Relaxed structures from a DFT study of Te on Si's site at the double Shockley stacking fault (6,2) on (0001) in SiC (P63mc); 4H polytype

They can include metastable forms, forms that only their symmetry keeps from distorting, and reference structures, such as a clean host or a free molecule. Many lattices were held, and may come from another functional. Learned potentials proposed many of the starting structures, and made any amorphous part.

A periodic cell with the fault and a point defect at one site (144 C, 143 Si and 1 Te atoms), relaxed in r2SCAN:
288
Lattice="9.2277 -5.3276 0 0 10.6552 0 -1.538 0.8879 30.1994" pbc="T T T"
Si 4.614 -2.665 0.007
Si 7.69 -2.665 0.007
Si 0 -0.001 0.007
Si 3.076 -0.001 0.007
Si 6.152 -0.001 0.007
Si 1.538 2.663 0.007
Si 4.614 2.663 0.007
Si 7.69 2.663 0.007
Si 0 5.327 0.007
Si 3.076 5.327 0.007
Si 6.152 5.327 0.007
Si 1.538 7.991 0.007
C 4.615 -2.665 1.893
C 7.691 -2.665 1.893
C 0.001 -0.001 1.893
C 3.077 -0.001 1.893
C 6.153 -0.001 1.893
C 1.539 2.663 1.893
C 4.614 2.663 1.893
C 7.691 2.663 1.893
C 0.001 5.327 1.893
C 3.076 5.327 1.893
C 6.153 5.327 1.893
C 1.539 7.991 1.893
Si 7.69 -4.44 2.524
Si 3.077 -1.777 2.524
Si 6.153 -1.777 2.524
Si 1.539 0.887 2.524
Si 4.615 0.887 2.524
Si 7.691 0.887 2.524
Si 0.001 3.551 2.524
Si 3.076 3.551 2.524
Si 6.152 3.551 2.524
Si 1.539 6.215 2.524
Si 4.614 6.215 2.524
Si 0.001 8.879 2.524
C 7.691 -4.44 4.416
C 3.077 -1.777 4.415
C 6.153 -1.777 4.416
C 1.539 0.887 4.416
C 4.615 0.887 4.415
C 7.691 0.888 4.415
C 0.001 3.551 4.416
C 3.076 3.551 4.416
C 6.152 3.551 4.415
C 1.539 6.215 4.415
C 4.614 6.215 4.415
C 0.001 8.879 4.416
Si 4.614 -2.665 5.039
Si 7.691 -2.665 5.041
Si 0.001 0 5.041
Si 3.077 -0.001 5.039
Si 6.153 0 5.039
Si 1.538 2.663 5.041
Si 4.614 2.663 5.039
Si 7.69 2.664 5.039
Si 0.001 5.327 5.039
Si 3.076 5.327 5.039
Si 6.152 5.327 5.039
Si 1.539 7.991 5.039
C 4.614 -2.665 6.924
C 7.69 -2.664 6.927
C 0 0.001 6.927
C 3.077 -0.001 6.924
C 6.153 0 6.924
C 1.537 2.663 6.927
C 4.614 2.663 6.924
C 7.689 2.664 6.924
C 0 5.329 6.924
C 3.075 5.328 6.924
C 6.151 5.327 6.924
C 1.539 7.992 6.924
Si 6.152 -3.553 7.556
Si 1.539 -0.888 7.556
Si 4.616 -0.889 7.554
Si 7.691 -0.888 7.556
Si 0 1.776 7.561
Si 3.076 1.775 7.556
Si 6.152 1.776 7.557
Si 1.537 4.44 7.556
Si 4.612 4.438 7.554
Si 7.689 4.44 7.556
Si 0 7.106 7.554
Si 3.076 7.103 7.557
C 1.541 -0.887 9.448
C 4.62 -0.891 9.444
C 7.692 -0.886 9.448
C 3.076 1.773 9.448
C 1.535 4.441 9.448
C 4.608 4.436 9.444
C 7.687 4.441 9.447
C 0 7.11 9.444
C 6.152 7.101 9.448
C 0 1.776 9.457
C 6.152 1.776 9.45
C 3.076 7.104 9.45
Si 4.617 -2.665 10.074
Si 7.685 -2.661 10.075
Si 3.084 -0.005 10.067
Si 6.155 -0.002 10.074
Si 1.543 2.666 10.075
Si 4.611 2.662 10.074
Si 7.69 2.667 10.074
Si 0 5.337 10.067
Si 3.073 5.326 10.074
Si 6.144 5.323 10.066
Si 1.538 7.995 10.074
Si 0 10.649 10.075
C 3.092 -0.009 11.947
C 0 5.345 11.947
C 6.137 5.318 11.946
C 7.679 -2.658 11.968
C 6.156 -0.001 11.961
C 1.549 2.67 11.968
C 4.611 2.66 11.962
C 7.688 2.668 11.961
C 3.072 5.327 11.962
C 1.54 7.995 11.961
C 4.617 7.987 11.961
C 0 10.642 11.968
Si 6.147 -1.773 12.588
Si 1.551 0.88 12.561
Si 4.623 0.885 12.585
Si 7.687 0.897 12.585
Si 6.146 3.545 12.585
Si 0 3.567 12.562
Si 3.081 3.554 12.588
Si 1.541 6.225 12.585
Si 4.605 6.213 12.585
Si 7.677 6.208 12.56
Si 0 8.873 12.588
Si 3.082 8.872 12.585
C 6.16 -1.781 14.487
C 1.767 0.752 14.466
C 4.65 0.877 14.473
C 7.681 0.924 14.473
C 3.067 3.545 14.487
C 6.125 3.527 14.473
C -0.002 3.817 14.466
C 7.463 6.084 14.465
C 4.579 6.204 14.473
C 1.548 6.251 14.473
C 0.001 8.888 14.487
C 3.104 8.852 14.473
Te 0.001 1.776 14.806
Si 4.615 -0.89 15.11
Si 7.651 -0.814 15.133
Si 3.159 1.771 15.133
Si 6.152 1.776 15.102
Si 4.612 4.438 15.11
Si 7.647 4.369 15.132
Si 1.576 4.513 15.133
Si 0 7.104 15.11
Si 3.077 7.103 15.102
Si 6.07 7.1 15.133
Si 1.583 9.696 15.133
C 4.614 -0.888 16.998
C 7.684 -0.88 17.005
C 0.002 1.775 17.03
C 3.087 1.776 17.005
C 6.153 1.775 16.998
C 1.545 4.447 17.005
C 4.615 4.439 16.998
C 7.687 4.43 17.005
C 0.001 7.102 16.998
C 3.077 7.103 16.998
C 6.143 7.104 17.005
C 1.543 9.756 17.005
Si 4.609 -2.66 17.634
Si 7.672 -2.653 17.627
Si 3.079 -0.002 17.624
Si 6.145 0.002 17.635
Si 1.558 2.674 17.628
Si 4.621 2.667 17.635
Si 7.692 2.656 17.634
Si 0.001 5.329 17.624
Si 3.084 5.33 17.634
Si 6.151 5.326 17.624
Si 1.537 7.983 17.635
Si 0.001 10.633 17.627
C 4.612 -2.664 19.517
C 7.689 -2.664 19.511
C 3.077 -0.001 19.513
C 6.15 0.001 19.517
C 1.54 2.664 19.512
C 4.617 2.664 19.518
C 7.69 2.661 19.517
C 0.001 5.327 19.513
C 3.079 5.328 19.518
C 6.152 5.327 19.513
C 1.539 7.988 19.518
C 0.001 10.653 19.511
Si 7.691 -4.44 20.138
Si 3.075 -1.776 20.143
Si 6.15 -1.775 20.14
Si 1.538 0.887 20.138
Si 4.613 0.888 20.143
Si 7.69 0.886 20.143
Si 0 3.551 20.138
Si 3.078 3.552 20.141
Si 6.153 3.551 20.143
Si 1.539 6.214 20.143
Si 4.615 6.216 20.143
Si 0.001 8.877 20.14
C 7.69 -4.44 22.024
C 3.075 -1.776 22.028
C 6.151 -1.776 22.026
C 1.537 0.888 22.024
C 4.613 0.888 22.028
C 7.689 0.887 22.028
C 0 3.551 22.024
C 3.076 3.551 22.027
C 6.152 3.552 22.028
C 1.537 6.215 22.028
C 4.614 6.216 22.028
C 0 8.879 22.026
Si 6.152 -3.552 22.657
Si 1.537 -0.888 22.658
Si 4.613 -0.888 22.658
Si 7.69 -0.889 22.657
Si 0 1.776 22.655
Si 3.075 1.776 22.658
Si 6.151 1.776 22.658
Si 1.537 4.439 22.658
Si 4.614 4.44 22.658
Si 7.69 4.44 22.658
Si 0 7.103 22.658
Si 3.076 7.103 22.658
C 6.152 -3.552 24.549
C 1.537 -0.888 24.549
C 4.613 -0.888 24.55
C 7.689 -0.889 24.549
C -0.001 1.776 24.548
C 3.075 1.776 24.549
C 6.151 1.776 24.55
C 1.537 4.439 24.549
C 4.613 4.439 24.55
C 7.689 4.44 24.549
C -0.001 7.103 24.55
C 3.075 7.103 24.55
Si 7.69 -4.44 25.173
Si 3.075 -1.776 25.174
Si 6.152 -1.776 25.174
Si 1.537 0.888 25.174
Si 4.613 0.888 25.174
Si 7.689 0.887 25.174
Si 0 3.551 25.173
Si 3.075 3.551 25.174
Si 6.151 3.551 25.174
Si 1.538 6.215 25.174
Si 4.614 6.215 25.174
Si 0 8.879 25.174
C 7.69 -4.44 27.059
C 3.075 -1.776 27.059
C 6.152 -1.776 27.059
C 1.537 0.888 27.059
C 4.613 0.888 27.059
C 7.689 0.887 27.059
C 0 3.551 27.059
C 3.076 3.551 27.06
C 6.152 3.551 27.059
C 1.538 6.215 27.059
C 4.614 6.215 27.059
C 0 8.879 27.059
Si 4.614 -2.664 27.691
Si 7.69 -2.664 27.691
Si 0 0 27.691
Si 3.076 0 27.691
Si 6.152 0 27.691
Si 1.538 2.663 27.691
Si 4.614 2.663 27.691
Si 7.689 2.663 27.691
Si 0 5.327 27.691
Si 3.076 5.327 27.691
Si 6.152 5.327 27.691
Si 1.538 7.991 27.691
C 4.614 -2.664 29.582
C 7.69 -2.665 29.582
C 0 -0.001 29.582
C 3.076 -0.001 29.582
C 6.152 -0.001 29.582
C 1.538 2.663 29.582
C 4.614 2.663 29.583
C 7.69 2.663 29.582
C 0 5.327 29.582
C 3.076 5.327 29.582
C 6.152 5.327 29.582
C 1.538 7.991 29.583

A periodic cell with the fault and a point defect at one site (144 C, 143 Si and 1 Te atoms), relaxed in r2SCAN:
288
Lattice="9.2277 -5.3276 0 0 10.6552 0 -1.538 0.8879 30.1994" pbc="T T T"
Si 4.614 -2.664 0.007
Si 7.69 -2.664 0.007
Si 0 0 0.007
Si 3.076 0 0.007
Si 6.152 -0.001 0.007
Si 1.538 2.663 0.007
Si 4.614 2.663 0.007
Si 7.69 2.663 0.007
Si 0 5.327 0.007
Si 3.076 5.327 0.007
Si 6.152 5.327 0.007
Si 1.538 7.991 0.007
C 4.613 -2.663 1.892
C 7.688 -2.663 1.892
C -0.001 0 1.892
C 3.075 0 1.892
C 6.151 0 1.892
C 1.537 2.664 1.892
C 4.612 2.664 1.892
C 7.688 2.664 1.892
C -0.001 5.328 1.892
C 3.075 5.328 1.892
C 6.151 5.328 1.892
C 1.537 7.992 1.892
Si 7.688 -4.439 2.522
Si 3.074 -1.775 2.521
Si 6.15 -1.775 2.522
Si 1.536 0.889 2.522
Si 4.612 0.888 2.521
Si 7.688 0.888 2.521
Si -0.002 3.552 2.522
Si 3.074 3.552 2.521
Si 6.15 3.552 2.521
Si 1.536 6.216 2.521
Si 4.612 6.216 2.521
Si -0.002 8.88 2.521
C 7.686 -4.438 4.412
C 3.072 -1.774 4.412
C 6.148 -1.774 4.413
C 1.534 0.89 4.412
C 4.61 0.889 4.411
C 7.685 0.89 4.412
C -0.004 3.554 4.412
C 3.072 3.554 4.412
C 6.147 3.554 4.411
C 1.533 6.218 4.411
C 4.61 6.218 4.412
C -0.004 8.881 4.412
Si 4.609 -2.661 5.035
Si 7.685 -2.662 5.034
Si -0.004 0.002 5.035
Si 3.072 0.002 5.035
Si 6.147 0.002 5.035
Si 1.534 2.666 5.035
Si 4.609 2.665 5.033
Si 7.684 2.666 5.033
Si -0.005 5.33 5.035
Si 3.071 5.33 5.033
Si 6.147 5.33 5.035
Si 1.534 7.994 5.033
C 4.606 -2.66 6.92
C 7.683 -2.66 6.919
C -0.007 0.003 6.919
C 3.07 0.003 6.919
C 6.144 0.004 6.92
C 1.532 2.667 6.919
C 4.607 2.666 6.917
C 7.682 2.668 6.917
C -0.007 5.333 6.919
C 3.068 5.332 6.917
C 6.143 5.331 6.919
C 1.533 7.996 6.917
Si 6.144 -3.547 7.548
Si 1.532 -0.885 7.548
Si 7.681 -0.884 7.548
Si -0.007 1.78 7.548
Si 3.07 1.779 7.548
Si 1.531 4.444 7.548
Si 4.603 4.441 7.545
Si 7.682 4.443 7.548
Si -0.007 7.112 7.545
Si 4.607 -0.884 7.553
Si 6.145 1.78 7.551
Si 3.069 7.107 7.551
C 6.142 -3.547 9.44
C 1.533 -0.884 9.439
C 4.606 -0.884 9.446
C 7.681 -0.882 9.44
C -0.008 1.78 9.439
C 3.069 1.778 9.44
C 6.144 1.781 9.443
C 1.527 4.446 9.439
C 4.596 4.438 9.433
C 7.678 4.446 9.439
C -0.008 7.119 9.433
C 3.067 7.108 9.443
Si -0.012 5.348 10.048
Si 6.128 5.327 10.048
Si 7.681 -2.659 10.06
Si -0.005 0.002 10.057
Si 3.068 0.004 10.068
Si 6.144 0.006 10.07
Si 1.533 2.667 10.057
Si 4.604 2.666 10.067
Si 7.681 2.671 10.067
Si 3.064 5.331 10.067
Si 1.531 7.998 10.067
Si 4.605 7.995 10.07
C 1.535 2.669 11.944
C 6.113 5.321 11.923
C -0.014 5.364 11.923
C -0.005 10.655 11.944
C 7.687 -2.663 11.956
C 3.066 0.006 11.958
C 6.144 0.006 11.957
C 4.602 2.664 11.956
C 7.679 2.674 11.955
C 3.061 5.331 11.955
C 1.532 8.002 11.956
C 4.605 7.995 11.957
Si 0.012 3.596 12.508
Si 7.658 6.182 12.507
Si 3.071 -1.769 12.589
Si 6.141 -1.769 12.581
Si 1.526 0.895 12.569
Si 4.605 0.889 12.589
Si 7.677 0.901 12.582
Si 3.068 3.558 12.585
Si 6.138 3.553 12.582
Si 1.53 6.227 12.582
Si 4.597 6.22 12.582
Si -0.01 8.883 12.585
C 0.063 3.78 14.352
C 7.523 6.046 14.351
C 3.076 -1.766 14.479
C 6.15 -1.775 14.463
C 1.559 0.875 14.47
C 4.605 0.883 14.479
C 7.677 0.907 14.475
C 6.123 3.525 14.475
C 3.081 3.554 14.475
C 4.591 6.217 14.475
C 1.546 6.253 14.475
C 0 8.874 14.475
Si 4.613 -0.887 15.103
Si 7.671 -0.867 15.111
Si 3.087 1.787 15.119
Si 6.135 1.768 15.109
Si 4.613 4.439 15.11
Si 7.666 4.358 15.096
Si 1.597 4.501 15.097
Si 0 7.104 15.11
Si 3.074 7.121 15.109
Si 6.125 7.109 15.111
Si 1.534 9.751 15.119
Te -0.247 1.919 15.211
C 4.628 -0.897 16.996
C 7.711 -0.886 17.002
C 3.097 1.77 17.004
C 6.162 1.769 16.998
C 1.55 4.429 16.994
C 4.625 4.433 16.997
C 7.705 4.434 16.994
C 0.012 7.097 16.997
C 3.087 7.098 16.998
C 6.161 7.084 17.002
C 1.553 9.752 17.004
C 0.079 1.73 17.261
Si 7.682 -2.659 17.647
Si 3.088 -0.008 17.631
Si 6.166 -0.004 17.632
Si 7.701 2.648 17.63
Si 4.634 2.66 17.628
Si 0.011 5.326 17.633
Si 3.094 5.325 17.63
Si 6.159 5.318 17.633
Si 1.551 7.976 17.628
Si 4.624 7.981 17.632
Si 1.61 2.669 17.695
Si 0.031 10.59 17.694
C 4.624 -2.667 19.518
C 7.692 -2.666 19.538
C 3.084 -0.005 19.517
C 6.159 -0.008 19.518
C 4.626 2.66 19.519
C 7.7 2.653 19.518
C 0.013 5.32 19.519
C 3.09 5.324 19.518
C 6.164 5.32 19.519
C 1.547 7.982 19.519
C 1.565 2.673 19.56
C 0.005 10.626 19.56
Si 3.085 -1.782 20.145
Si 4.623 0.882 20.145
Si 7.699 0.878 20.142
Si 6.165 3.545 20.146
Si 1.55 6.206 20.147
Si 4.627 6.212 20.142
Si 6.157 -1.779 20.155
Si 1.549 0.881 20.153
Si 0.01 3.55 20.156
Si 3.098 3.556 20.166
Si 7.696 6.207 20.156
Si 0.007 8.857 20.166
C 6.156 -1.779 22.038
C 1.547 0.882 22.038
C 4.621 0.884 22.031
C 7.698 0.881 22.031
C 0.008 3.548 22.039
C 6.162 3.546 22.033
C 3.092 3.551 22.045
C 1.547 6.209 22.033
C 4.623 6.211 22.031
C 7.697 6.21 22.039
C 0.009 8.866 22.045
C 3.083 8.874 22.031
Si 6.159 -3.555 22.665
Si 4.619 -0.892 22.664
Si 7.696 -0.893 22.666
Si 0.007 1.771 22.666
Si 3.086 1.772 22.666
Si 6.16 1.771 22.662
Si 1.547 4.435 22.666
Si 4.627 4.437 22.668
Si 7.698 4.433 22.666
Si 0.008 7.093 22.668
Si 3.084 7.098 22.662
Si 1.546 9.76 22.666
C 6.156 -3.555 24.556
C 4.617 -0.891 24.555
C 7.694 -0.891 24.556
C 0.005 1.772 24.556
C 3.081 1.773 24.557
C 6.157 1.772 24.554
C 1.544 4.436 24.557
C 4.621 4.438 24.558
C 7.695 4.436 24.557
C 0.005 7.097 24.558
C 3.081 7.1 24.554
C 1.543 9.763 24.557
Si 7.694 -4.443 25.178
Si 3.081 -1.779 25.179
Si 6.156 -1.779 25.178
Si 1.543 0.885 25.179
Si 4.619 0.885 25.178
Si 7.694 0.884 25.179
Si 0.005 3.549 25.178
Si 3.082 3.549 25.178
Si 6.158 3.548 25.179
Si 1.543 6.212 25.179
Si 4.619 6.213 25.179
Si 0.005 8.875 25.178
C 7.692 -4.442 27.063
C 3.078 -1.778 27.064
C 6.154 -1.778 27.063
C 1.541 0.886 27.064
C 4.617 0.886 27.063
C 7.692 0.886 27.064
C 0.002 3.55 27.063
C 3.079 3.55 27.064
C 6.155 3.549 27.064
C 1.541 6.214 27.064
C 4.616 6.214 27.064
C 0.003 8.877 27.064
Si 4.616 -2.665 27.693
Si 7.692 -2.665 27.693
Si 0.002 -0.002 27.693
Si 3.078 -0.002 27.693
Si 6.154 -0.002 27.693
Si 1.54 2.662 27.693
Si 4.616 2.662 27.693
Si 7.692 2.662 27.694
Si 0.002 5.326 27.693
Si 3.078 5.326 27.694
Si 6.154 5.326 27.693
Si 1.54 7.99 27.693
C 4.614 -2.664 29.584
C 7.69 -2.664 29.584
C 0 -0.001 29.584
C 3.076 -0.001 29.584
C 6.152 -0.001 29.584
C 1.538 2.663 29.584
C 4.614 2.663 29.584
C 7.69 2.663 29.584
C 0.001 5.327 29.584
C 3.076 5.327 29.584
C 6.152 5.327 29.584
C 1.539 7.991 29.584

A periodic cell with the fault and a point defect at one site (144 C, 143 Si and 1 Te atoms), relaxed in r2SCAN:
288
Lattice="9.2277 -5.3276 0 0 10.6552 0 -1.538 0.8879 30.1994" pbc="T T T"
Si 7.688 -2.666 0.005
Si 3.074 -0.002 0.005
Si 6.15 -0.002 0.005
Si 9.226 -0.002 0.005
Si 1.536 2.661 0.005
Si 4.612 2.661 0.005
Si 7.688 2.661 0.005
Si 3.074 5.325 0.005
Si 6.15 5.325 0.005
Si 9.226 5.325 0.005
Si 1.536 7.989 0.005
Si 4.612 7.989 0.005
C 4.615 -2.665 1.892
C 7.691 -2.665 1.892
C 0.001 -0.001 1.892
C 3.077 -0.002 1.892
C 6.153 -0.002 1.892
C 1.539 2.662 1.892
C 4.615 2.662 1.892
C 7.691 2.662 1.892
C 0.001 5.326 1.892
C 3.077 5.326 1.892
C 6.153 5.326 1.892
C 1.539 7.99 1.892
Si 7.691 -4.441 2.521
Si 3.078 -1.777 2.521
Si 6.154 -1.777 2.521
Si 1.54 0.887 2.521
Si 4.616 0.887 2.521
Si 7.692 0.887 2.521
Si 0.002 3.55 2.521
Si 3.078 3.55 2.521
Si 6.154 3.55 2.521
Si 1.54 6.214 2.521
Si 4.616 6.214 2.521
Si 0.002 8.878 2.521
C 7.693 -4.44 4.414
C 3.08 -1.776 4.413
C 6.156 -1.776 4.413
C 1.542 0.887 4.414
C 4.618 0.888 4.413
C 7.694 0.888 4.413
C 0.004 3.552 4.414
C 3.08 3.551 4.413
C 6.155 3.551 4.413
C 1.542 6.215 4.413
C 4.618 6.215 4.413
C 0.004 8.879 4.413
Si 4.618 -2.664 5.035
Si 7.694 -2.664 5.035
Si 0.004 0 5.035
Si 3.08 0 5.035
Si 6.156 0 5.035
Si 1.542 2.664 5.035
Si 4.618 2.664 5.035
Si 7.693 2.664 5.035
Si 0.004 5.328 5.035
Si 3.08 5.328 5.035
Si 6.156 5.327 5.035
Si 1.542 7.991 5.035
C 4.619 -2.663 6.921
C 7.695 -2.663 6.922
C 0.005 0.001 6.922
C 3.082 0.001 6.922
C 6.158 0.002 6.921
C 1.544 2.665 6.922
C 4.62 2.665 6.921
C 7.694 2.666 6.921
C 0.005 5.33 6.922
C 3.081 5.329 6.921
C 6.156 5.329 6.922
C 1.544 7.993 6.921
Si 6.157 -3.55 7.551
Si 1.544 -0.887 7.551
Si 4.622 -0.888 7.55
Si 7.695 -0.886 7.551
Si 0.006 1.777 7.55
Si 3.083 1.777 7.55
Si 6.158 1.777 7.553
Si 1.544 4.442 7.55
Si 4.618 4.44 7.551
Si 7.695 4.441 7.551
Si 0.006 7.108 7.55
Si 3.082 7.105 7.553
C 6.159 -3.551 9.445
C 1.547 -0.885 9.444
C 4.627 -0.888 9.441
C 7.699 -0.884 9.444
C 0.008 1.779 9.444
C 3.085 1.777 9.443
C 6.16 1.778 9.446
C 1.545 4.444 9.443
C 4.617 4.44 9.443
C 7.696 4.443 9.445
C 0.008 7.112 9.441
C 3.084 7.106 9.446
Si 4.622 -2.662 10.071
Si 7.696 -2.66 10.062
Si 0.008 0.001 10.062
Si 3.092 -0.002 10.058
Si 6.161 0.003 10.07
Si 1.549 2.668 10.059
Si 4.622 2.665 10.071
Si 7.697 2.667 10.071
Si 0.008 5.339 10.058
Si 3.083 5.331 10.07
Si 6.153 5.326 10.061
Si 1.547 7.995 10.07
C 3.101 -0.006 11.943
C 0.009 5.349 11.943
C 6.145 5.321 11.948
C 4.625 -2.664 11.959
C 7.698 -2.661 11.959
C 0.009 0.002 11.959
C 6.164 0.002 11.958
C 1.549 2.668 11.955
C 4.621 2.663 11.958
C 7.697 2.67 11.959
C 3.081 5.33 11.958
C 1.548 7.998 11.958
Si 1.57 0.879 12.522
Si 0.01 3.58 12.522
Si 7.675 6.205 12.527
Si 3.088 -1.778 12.584
Si 6.156 -1.771 12.587
Si 4.63 0.889 12.584
Si 7.696 0.896 12.584
Si 6.155 3.548 12.586
Si 3.09 3.558 12.586
Si 1.549 6.225 12.584
Si 4.614 6.217 12.586
Si 0.008 8.877 12.587
C 1.681 0.818 14.419
C 0.013 3.708 14.419
C 7.558 6.137 14.431
C 3.097 -1.784 14.473
C 6.161 -1.777 14.476
C 4.639 0.881 14.473
C 7.696 0.907 14.473
C 6.143 3.539 14.475
C 3.083 3.553 14.475
C 1.547 6.237 14.473
C 4.6 6.21 14.474
C 0.006 8.884 14.477
Si 4.62 -0.888 15.113
Si 7.65 -0.839 15.119
Te 0.006 1.777 15.115
Si 3.149 1.793 15.119
Si 6.158 1.775 15.112
Si 4.619 4.441 15.113
Si 7.673 4.373 15.124
Si 1.592 4.49 15.119
Si 0.005 7.105 15.114
Si 3.08 7.106 15.112
Si 6.087 7.118 15.123
Si 1.563 9.705 15.119
C 4.613 -0.89 16.996
C 7.69 -0.89 16.997
C 3.077 1.772 16.996
C 6.152 1.772 16.996
C 1.537 4.439 16.996
C 4.613 4.437 16.996
C 7.686 4.434 17
C 0 7.101 16.997
C 3.075 7.102 16.996
C 6.147 7.099 17
C 1.538 9.765 16.997
C -0.007 1.769 17.165
Si 3.079 -0.005 17.632
Si 6.143 0.002 17.632
Si 4.62 2.663 17.631
Si 7.687 2.65 17.633
Si -0.001 5.329 17.632
Si 3.081 5.33 17.631
Si 6.145 5.322 17.633
Si 1.537 7.98 17.632
Si 4.603 7.992 17.633
Si 7.637 -2.641 17.674
Si 1.583 2.687 17.67
Si -0.004 10.595 17.673
C 7.675 -2.665 19.536
C 3.069 -0.005 19.514
C 6.144 -0.005 19.515
C 1.537 2.661 19.534
C 4.608 2.659 19.514
C 7.684 2.656 19.516
C -0.006 5.322 19.514
C 3.071 5.322 19.514
C 6.146 5.322 19.515
C 1.531 7.985 19.515
C 4.606 7.987 19.516
C -0.007 10.641 19.536
Si 1.536 0.879 20.149
Si 4.607 0.883 20.141
Si 7.682 0.881 20.142
Si 6.146 3.546 20.141
Si -0.008 3.552 20.15
Si 1.532 6.209 20.141
Si 4.607 6.211 20.141
Si 7.678 6.207 20.15
Si 3.067 8.874 20.142
Si 6.135 -1.776 20.153
Si 3.078 3.551 20.151
Si -0.007 8.863 20.153
C 6.14 -1.78 22.034
C 1.53 0.881 22.031
C 4.604 0.882 22.027
C 7.681 0.881 22.028
C -0.009 3.546 22.032
C 3.069 3.547 22.033
C 6.143 3.546 22.027
C 1.529 6.209 22.027
C 4.605 6.21 22.027
C 7.68 6.209 22.032
C -0.009 8.87 22.034
C 3.066 8.874 22.028
Si 4.603 -0.892 22.66
Si 7.68 -0.893 22.66
Si -0.009 1.77 22.659
Si 3.068 1.77 22.659
Si 6.143 1.77 22.657
Si 1.53 4.434 22.659
Si 4.607 4.435 22.659
Si 7.681 4.432 22.66
Si -0.009 7.095 22.66
Si 3.067 7.098 22.657
Si 6.142 7.098 22.66
Si 1.529 9.76 22.66
C 4.605 -0.893 24.552
C 7.682 -0.893 24.552
C -0.008 1.77 24.552
C 3.068 1.771 24.551
C 6.144 1.77 24.55
C 1.53 4.434 24.552
C 4.607 4.435 24.551
C 7.682 4.434 24.552
C -0.008 7.097 24.552
C 3.068 7.098 24.55
C 6.144 7.098 24.552
C 1.53 9.762 24.552
Si 6.144 -1.781 25.174
Si 1.531 0.883 25.174
Si 4.607 0.883 25.174
Si 7.682 0.883 25.174
Si -0.007 3.547 25.174
Si 3.069 3.547 25.174
Si 6.145 3.546 25.174
Si 1.531 6.21 25.174
Si 4.607 6.211 25.174
Si 7.682 6.21 25.174
Si -0.007 8.874 25.174
Si 3.068 8.874 25.174
C 6.147 -1.78 27.06
C 1.533 0.884 27.06
C 4.609 0.884 27.061
C 7.685 0.884 27.06
C -0.005 3.548 27.06
C 3.071 3.548 27.06
C 6.147 3.548 27.06
C 1.533 6.212 27.061
C 4.609 6.212 27.06
C 7.685 6.212 27.06
C -0.005 8.875 27.06
C 3.071 8.875 27.061
Si 7.685 -2.668 27.69
Si 3.072 -0.004 27.69
Si 6.147 -0.004 27.69
Si 1.534 2.66 27.69
Si 4.609 2.66 27.69
Si 7.685 2.66 27.69
Si -0.004 5.324 27.69
Si 3.072 5.324 27.69
Si 6.147 5.324 27.69
Si 1.533 7.988 27.69
Si 4.609 7.988 27.69
Si -0.004 10.651 27.69
C 7.688 -2.666 29.582
C 3.074 -0.003 29.582
C 6.15 -0.003 29.583
C 1.536 2.661 29.582
C 4.612 2.661 29.583
C 7.688 2.661 29.582
C -0.002 5.325 29.582
C 3.074 5.325 29.583
C 6.15 5.325 29.582
C 1.536 7.989 29.583
C 4.612 7.989 29.582
C -0.002 10.653 29.582
